Relaxed surfaces of TiZnAl2 (P4/mmm)

Miller indices refer to the conventional cell with roughly a = 3.9 Å, c = 3.9 Å. A slab's termination, or an adsorbate's site, needn't be the most stable one. Unless it was free, the lattice is the bulk crystal's, which may come from another functional.

A (111) slab (8 Al, 4 Ti and 4 Zn atoms), relaxed in RPBE:
16
Lattice="5.6103 0 0 2.7454 4.8927 0 0 0 21.5942" pbc="T T F"
Zn 1.435 0.84 7.167
Al 4.262 0.845 7.162
Al 2.823 3.303 7.162
Ti 5.616 3.289 7.475
Al 5.656 1.648 9.621
Al 4.205 4.126 9.621
Zn 7.055 4.131 9.614
Ti 2.849 1.668 9.682
Ti 0.135 0.079 11.912
Al 2.939 0.099 11.974
Al 1.525 2.514 11.974
Zn 4.285 2.509 11.981
Ti 5.724 3.352 14.119
Zn 1.549 0.907 14.427
Al 4.333 0.902 14.433
Al 2.907 3.338 14.433

A (111) slab with CO added as an adsorbate (8 Al, 1 C, 1 O, 4 Ti and 4 Zn atoms), relaxed in RPBE with the first 8 atoms held:
18
Lattice="5.6103 0 0 2.7454 4.8927 0 0 0 21.5942" pbc="T T F"
Zn 1.435 0.84 5.917
Al 4.262 0.845 5.912
Al 2.823 3.303 5.912
Ti 5.616 3.289 6.225
Al 5.656 1.648 8.371
Ti 2.849 1.668 8.432
Al 4.205 4.126 8.371
Zn 7.055 4.131 8.364
Ti 0.134 0.079 10.691
Al 2.938 0.097 10.713
Al 1.522 2.515 10.713
Zn 4.29 2.513 10.706
Ti 5.724 3.351 12.89
Zn 1.55 0.906 13.15
Al 4.327 0.908 13.156
Al 2.911 3.326 13.158
C 5.764 3.369 14.97
O 5.783 3.376 16.133
